Relaxed structures from a DFT study of a free-standing (100) film of 12 cation layers cut from rock salt (Fm-3m) AlN; bare

They can include metastable forms, forms that only their symmetry keeps from distorting, and reference structures, such as a clean host or a free molecule. Many lattices were held, and may come from another functional. Learned potentials proposed many of the starting structures, and made any amorphous part.

A film (12 Al and 12 N atoms), relaxed in r2SCAN+rVV10:
24
Lattice="2.8496 0 0 0 2.8496 0 0 0 36.3" pbc="T T F"
N 2.837 0.005 7.021
Al 1.412 1.429 7.092
Al 2.837 0.005 9.072
N 1.412 1.429 9.083
N 2.837 0.005 11.093
Al 1.412 1.429 11.096
Al 2.837 0.005 13.11
N 1.412 1.43 13.11
N 2.838 0.005 15.126
Al 1.413 1.43 15.126
Al 2.838 0.005 17.142
N 1.413 1.43 17.142
N 2.838 0.006 19.158
Al 1.414 1.43 19.158
Al 2.839 0.006 21.174
N 1.414 1.431 21.174
N 2.839 0.006 23.19
Al 1.414 1.431 23.19
Al 2.839 0.006 25.204
N 1.414 1.431 25.207
N 2.839 0.007 27.217
Al 1.414 1.431 27.228
Al 2.839 0.007 29.208
N 1.414 1.431 29.279
